Relaxed structures from a DFT study of W(C2H5)F3 adsorbed on W(110)

They can include metastable forms and reference structures, such as a clean host or a free molecule. Learned potentials proposed many of the starting structures, and made any amorphous part.

A slab (C2F3H5W65), relaxed in rev-vdW-DF2 with the first 32 atoms held:
75
Lattice="10.9878 0 0 -3.6626 10.3594 0 0 0 25" pbc="T T F"
W 0 0 6
W 2.747 0 6
W 5.494 0 6
W 8.241 0 6
W -0.916 2.59 6
W 1.831 2.59 6
W 4.578 2.59 6
W 7.325 2.59 6
W -1.831 5.18 6
W 0.916 5.18 6
W 3.663 5.18 6
W 6.41 5.18 6
W -2.747 7.769 6
W 0 7.769 6
W 2.747 7.769 6
W 5.494 7.769 6
W 0.916 1.295 8.243
W 3.663 1.295 8.243
W 6.41 1.295 8.243
W 9.156 1.295 8.243
W 0 3.885 8.243
W 2.747 3.885 8.243
W 5.494 3.885 8.243
W 8.241 3.885 8.243
W -0.916 6.475 8.243
W 1.831 6.475 8.243
W 4.578 6.475 8.243
W 7.325 6.475 8.243
W -1.831 9.064 8.243
W 0.916 9.064 8.243
W 3.663 9.064 8.243
W 6.41 9.064 8.243
W 7.346 2.62 10.442
W 0.005 -0.001 10.486
W 8.236 0.006 10.489
W -0.905 2.585 10.489
W 1.85 2.575 10.5
W 4.584 2.586 10.492
W -1.825 5.186 10.495
W 0.92 5.171 10.487
W 3.663 5.18 10.487
W 6.402 5.186 10.488
W -0.009 7.759 10.475
W 2.733 7.781 10.5
W 5.473 7.782 10.499
W 8.231 7.769 10.485
W -0.901 10.353 10.502
W 1.828 10.352 10.494
W 6.439 1.326 12.63
W 9.176 1.301 12.642
W 2.758 3.88 12.649
W 5.496 3.9 12.647
W 8.237 3.88 12.634
W 1.825 6.43 12.635
W -0.932 6.451 12.638
W 4.568 6.478 12.646
W -1.875 9.045 12.637
W 6.406 9.07 12.642
W 0.926 1.285 12.651
W 0.003 3.872 12.662
W 7.31 6.472 12.659
W 0.871 8.998 12.697
W 3.67 1.29 12.796
W 3.625 9.092 12.825
H 4.159 8.405 14.568
W 5.688 0.219 14.795
F 0.769 8.995 14.839
F 3.837 1.169 14.959
C 3.574 9.146 15.293
H 8.917 0.145 15.662
H 3.004 8.372 15.844
F 6.438 1.537 15.9
C 4.705 9.701 16.175
H 5.426 8.908 16.435
H 4.302 10.117 17.109

A slab (C2F3H5W65), relaxed in rev-vdW-DF2 with the first 32 atoms held:
75
Lattice="10.9878 0 0 -3.6626 10.3594 0 0 0 25" pbc="T T F"
W 0 0 6
W 2.747 0 6
W 5.494 0 6
W 8.241 0 6
W -0.916 2.59 6
W 1.831 2.59 6
W 4.578 2.59 6
W 7.325 2.59 6
W -1.831 5.18 6
W 0.916 5.18 6
W 3.663 5.18 6
W 6.41 5.18 6
W -2.747 7.769 6
W 0 7.769 6
W 2.747 7.769 6
W 5.494 7.769 6
W 0.916 1.295 8.243
W 3.663 1.295 8.243
W 6.41 1.295 8.243
W 9.156 1.295 8.243
W 0 3.885 8.243
W 2.747 3.885 8.243
W 5.494 3.885 8.243
W 8.241 3.885 8.243
W -0.916 6.475 8.243
W 1.831 6.475 8.243
W 4.578 6.475 8.243
W 7.325 6.475 8.243
W -1.831 9.064 8.243
W 0.916 9.064 8.243
W 3.663 9.064 8.243
W 6.41 9.064 8.243
W 8.22 7.74 10.443
W 2.753 0.006 10.494
W 5.478 0.009 10.5
W 8.24 0 10.487
W -0.896 2.577 10.5
W 1.841 2.578 10.501
W 4.585 2.602 10.475
W 7.335 2.588 10.487
W -1.823 5.172 10.489
W 0.917 5.176 10.487
W 3.66 5.189 10.485
W 6.405 5.172 10.495
W -0.007 7.772 10.491
W 2.728 7.785 10.499
W 5.487 7.774 10.486
W -3.658 10.355 10.493
W 6.448 1.313 12.638
W 9.164 1.286 12.649
W 2.75 3.932 12.636
W 5.51 3.908 12.638
W -0.918 6.454 12.643
W 1.823 6.476 12.643
W 7.328 6.479 12.635
W -1.848 9.028 12.633
W 3.658 9.072 12.643
W 6.398 9.056 12.646
W 3.71 1.357 12.694
W 0.012 3.879 12.652
W 8.254 3.885 12.663
W 4.575 6.49 12.659
W 0.918 1.29 12.793
W 0.876 9.086 12.826
H 1.581 8.566 14.582
F 3.656 1.464 14.833
W -1.054 10.104 14.802
F 1.097 1.169 14.96
C 0.817 9.131 15.289
H 5.811 0.47 15.644
H 0.448 8.242 15.836
F -2.024 8.952 15.923
C 1.73 9.972 16.192
H 2.569 9.37 16.577
H 4.838 0.007 17.058

A slab (C2F3H5W65), relaxed in rev-vdW-DF2 with the first 32 atoms held:
75
Lattice="10.9878 0 0 -3.6626 10.3594 0 0 0 25" pbc="T T F"
W 0 0 6
W 2.747 0 6
W 5.494 0 6
W 8.241 0 6
W -0.916 2.59 6
W 1.831 2.59 6
W 4.578 2.59 6
W 7.325 2.59 6
W -1.831 5.18 6
W 0.916 5.18 6
W 3.663 5.18 6
W 6.41 5.18 6
W -2.747 7.769 6
W 0 7.769 6
W 2.747 7.769 6
W 5.494 7.769 6
W 0.916 1.295 8.243
W 3.663 1.295 8.243
W 6.41 1.295 8.243
W 9.156 1.295 8.243
W 0 3.885 8.243
W 2.747 3.885 8.243
W 5.494 3.885 8.243
W 8.241 3.885 8.243
W -0.916 6.475 8.243
W 1.831 6.475 8.243
W 4.578 6.475 8.243
W 7.325 6.475 8.243
W -1.831 9.064 8.243
W 0.916 9.064 8.243
W 3.663 9.064 8.243
W 6.41 9.064 8.243
W 2.771 7.803 10.441
W 2.746 0.004 10.489
W 5.485 0.007 10.491
W 8.245 0.007 10.494
W 1.819 2.602 10.503
W 4.558 2.602 10.501
W 7.312 2.593 10.485
W 10.061 2.577 10.469
W -1.814 5.17 10.505
W 0.913 5.177 10.484
W 3.658 5.181 10.495
W 6.413 5.18 10.489
W -2.729 7.754 10.5
W 0.002 7.766 10.495
W 5.503 7.764 10.49
W -3.656 10.347 10.483
W 0.922 1.241 12.632
W 9.136 1.268 12.619
W 8.195 3.874 12.643
W 1.859 6.515 12.61
W 4.597 6.483 12.648
W 0.916 9.086 12.649
W 3.66 9.062 12.637
W 3.653 1.305 12.658
W 6.394 1.298 12.66
W -0.041 3.826 12.72
W 5.484 3.895 12.653
W 7.333 6.471 12.656
W -1.817 9.055 12.652
W 6.417 9.052 12.659
W 2.733 3.909 12.792
W -0.888 6.463 12.791
H -0.389 2.788 14.358
W 1.055 5.433 14.776
F 2.637 4.173 14.992
F -0.658 6.464 15.01
C -0.104 3.647 15.115
H 8.83 4.366 15.371
H 0.66 3.095 15.696
C 9.62 3.863 15.956
F 1.833 6.532 16.113
H 9.224 2.897 16.309
H -1.168 4.49 16.839

A slab (C2F3H5W65), relaxed in rev-vdW-DF2 with the first 32 atoms held:
75
Lattice="10.9878 0 0 -3.6626 10.3594 0 0 0 25" pbc="T T F"
W 0 0 6
W 2.747 0 6
W 5.494 0 6
W 8.241 0 6
W -0.916 2.59 6
W 1.831 2.59 6
W 4.578 2.59 6
W 7.325 2.59 6
W -1.831 5.18 6
W 0.916 5.18 6
W 3.663 5.18 6
W 6.41 5.18 6
W -2.747 7.769 6
W 0 7.769 6
W 2.747 7.769 6
W 5.494 7.769 6
W 0.916 1.295 8.243
W 3.663 1.295 8.243
W 6.41 1.295 8.243
W 9.156 1.295 8.243
W 0 3.885 8.243
W 2.747 3.885 8.243
W 5.494 3.885 8.243
W 8.241 3.885 8.243
W -0.916 6.475 8.243
W 1.831 6.475 8.243
W 4.578 6.475 8.243
W 7.325 6.475 8.243
W -1.831 9.064 8.243
W 0.916 9.064 8.243
W 3.663 9.064 8.243
W 6.41 9.064 8.243
W 2.726 7.739 10.442
W 2.742 0.001 10.486
W 8.245 0.008 10.494
W 10.973 0.006 10.502
W -0.907 2.6 10.475
W 1.841 2.591 10.486
W 4.599 2.577 10.499
W 7.339 2.578 10.5
W -1.835 5.189 10.487
W 0.91 5.173 10.496
W 3.67 5.174 10.488
W 6.41 5.179 10.487
W -0.011 7.775 10.489
W 5.488 7.773 10.492
W 8.222 7.784 10.5
W 1.836 10.354 10.489
W 0.959 1.314 12.637
W 3.666 1.289 12.642
W 0.017 3.908 12.638
W 5.504 3.881 12.646
W 8.247 3.929 12.635
W 1.835 6.479 12.634
W 4.576 6.46 12.647
W 7.314 6.479 12.649
W 3.634 9.034 12.63
W 0.897 9.058 12.643
W 9.201 1.361 12.697
W 2.762 3.887 12.66
W -0.918 6.488 12.662
W -1.841 9.074 12.651
W 6.447 1.268 12.825
W 6.403 9.068 12.796
H 5.918 1.957 14.571
F 9.301 1.362 14.838
W 4.384 10.137 14.796
F 6.235 9.191 14.96
C 6.499 1.211 15.294
H 1.153 10.217 15.658
H 7.071 1.982 15.849
F 3.634 8.821 15.903
C 5.366 0.658 16.174
H 4.646 1.452 16.435
H 5.768 0.238 17.107

A slab (C2F3H5W65), relaxed in rev-vdW-DF2 with the first 32 atoms held:
75
Lattice="10.9878 0 0 -3.6626 10.3594 0 0 0 25" pbc="T T F"
W 0 0 6
W 2.747 0 6
W 5.494 0 6
W 8.241 0 6
W -0.916 2.59 6
W 1.831 2.59 6
W 4.578 2.59 6
W 7.325 2.59 6
W -1.831 5.18 6
W 0.916 5.18 6
W 3.663 5.18 6
W 6.41 5.18 6
W -2.747 7.769 6
W 0 7.769 6
W 2.747 7.769 6
W 5.494 7.769 6
W 0.916 1.295 8.243
W 3.663 1.295 8.243
W 6.41 1.295 8.243
W 9.156 1.295 8.243
W 0 3.885 8.243
W 2.747 3.885 8.243
W 5.494 3.885 8.243
W 8.241 3.885 8.243
W -0.916 6.475 8.243
W 1.831 6.475 8.243
W 4.578 6.475 8.243
W 7.325 6.475 8.243
W -1.831 9.064 8.243
W 0.916 9.064 8.243
W 3.663 9.064 8.243
W 6.41 9.064 8.243
W -0.892 2.621 10.439
W 2.748 0.001 10.489
W 10.982 0.006 10.498
W 1.843 2.583 10.489
W 4.596 2.575 10.496
W 7.331 2.584 10.496
W 0.92 5.188 10.493
W 3.667 5.169 10.487
W 6.408 5.182 10.488
W 9.147 5.188 10.487
W -0.012 7.772 10.486
W 2.736 7.756 10.472
W 5.482 7.782 10.504
W 8.221 7.782 10.497
W 1.848 10.353 10.504
W 4.575 10.352 10.49
W 9.197 1.347 12.634
W -0.002 3.892 12.621
W 8.243 3.91 12.648
W 1.811 6.448 12.632
W 4.576 6.422 12.64
W 0.868 9.047 12.641
W -1.844 9.069 12.65
W 0.944 1.305 12.662
W 3.68 1.289 12.653
W 2.754 3.872 12.657
W 5.506 3.876 12.651
W -0.934 6.476 12.661
W 7.312 6.479 12.654
W 3.602 8.981 12.697
W 6.428 1.291 12.767
W 6.394 9.071 12.771
W 8.377 0.179 14.73
F 3.519 8.844 14.832
F 6.699 1.187 15.048
F 6.195 9.216 14.999
H 0.497 2.012 15.07
H 9.146 2.572 15.843
C 9.53 1.54 15.89
H 0.453 0.479 15.997
C 0.062 1.505 15.963
H 9.111 1.106 16.842
H 0.454 2.054 16.835
